Relaxed crystal structures

Cu8Nb8O23 (Pm), no spin, relaxed in r2SCAN:
{"group": "Pm", "cell": {"a": 9.571, "b": 8.487, "c": 6.77, "beta": 87.84}, "sites": [["Cu", "1a", 0.2184, 0, 0.2057], ["Cu", "1a", 0.7899, 0, 0.8624], ["Cu", "1b", 0.722, 0.5, 0.2754], ["Cu", "1b", 0.2882, 0.5, 0.8816], ["Cu", "2c", 0.0092, 0.1576, 0.0592], ["Cu", "2c", 0.5118, 0.3444, 0.0844], ["Nb", "1a", 0.2409, 0, 0.8384], ["Nb", "1a", 0.7496, 0, 0.3545], ["Nb", "1b", 0.7691, 0.5, 0.7803], ["Nb", "1b", 0.2715, 0.5, 0.3294], ["Nb", "2c", 0.0139, 0.197, 0.5392], ["Nb", "2c", 0.5019, 0.2968, 0.6001], ["O", "1a", 0.1322, 0, 0.471], ["O", "1a", 0.8759, 0, 0.6162], ["O", "1b", 0.6386, 0.5, 0.5238], ["O", "1b", 0.3787, 0.5, 0.6409], ["O", "1a", 0.7017, 0, 0.1], ["O", "1b", 0.8106, 0.5, 1.0376], ["O", "1b", 0.1802, 0.5, 0.1009], ["O", "2c", 0.0992, 0.1601, 0.8121], ["O", "2c", 0.9094, 0.1695, 0.2996], ["O", "2c", 0.6031, 0.3355, 0.8383], ["O", "2c", 0.4174, 0.3321, 0.3266], ["O", "2c", 0.1468, 0.3415, 0.4601], ["O", "2c", 0.8812, 0.3318, 0.6724], ["O", "2c", 0.633, 0.1631, 0.4707], ["O", "2c", 0.3747, 0.1573, 0.7204]]}
